Relaxed surfaces of V2N (P-3m1)

Miller indices refer to the conventional cell with roughly a = 2.9 Å, c = 4.5 Å. A slab's termination, or an adsorbate's site, needn't be the most stable one. Unless it was free, the lattice is the bulk crystal's, which may come from another functional.

A (01-11) slab (7 N and 14 V atoms), relaxed in r2SCAN:
21
Lattice="2.8609 0 0 -1.4305 5.0602 0 0 0 27.8751" pbc="T T F"
N 1.431 4.971 7.379
V 0.001 3.647 7.519
V 1.43 1.241 7.692
V 1.431 4.913 9.505
N 1.431 1.222 9.621
V 0 2.61 9.76
V 1.431 1.071 11.611
N 0 2.439 11.779
V 1.431 3.802 11.937
V 0 2.27 13.773
N 1.43 3.639 13.938
V 0 5.009 14.102
V 1.43 3.477 15.938
N 0 4.84 16.097
V 0 1.148 16.264
V 0 4.668 18.115
N 0 0.997 18.254
V 1.43 2.366 18.37
V 0 0.977 20.183
V -0.001 3.631 20.356
N 1.43 2.308 20.497

A (01-12) slab (10 N and 20 V atoms), relaxed in r2SCAN:
30
Lattice="2.8609 0 0 0 6.6349 0 0 0 29.9481" pbc="T T F"
V 1.43 1.259 7.455
N 0 6.549 7.455
V 1.43 5.307 7.975
V 0 3.247 8.937
N 1.43 1.881 9.249
V 0 0.51 9.482
V 1.43 5.067 10.568
N 0 3.707 10.848
V 1.43 2.349 11.143
V 0 0.265 12.22
N 1.43 5.554 12.511
V 0 4.206 12.787
V 1.43 2.118 13.867
N 0 0.767 14.152
V 1.43 6.047 14.446
V 0 3.972 15.502
N 1.43 2.617 15.796
V 0 1.266 16.081
V 1.43 5.813 17.161
N 0 4.465 17.437
V 1.43 3.12 17.728
V 0 1.035 18.805
N 1.43 6.312 19.1
V 0 4.952 19.38
V 1.43 2.874 20.466
N 0 1.504 20.699
V 1.43 0.138 21.011
V 0 4.712 21.973
V 0 2.125 22.493
N 1.43 3.471 22.493
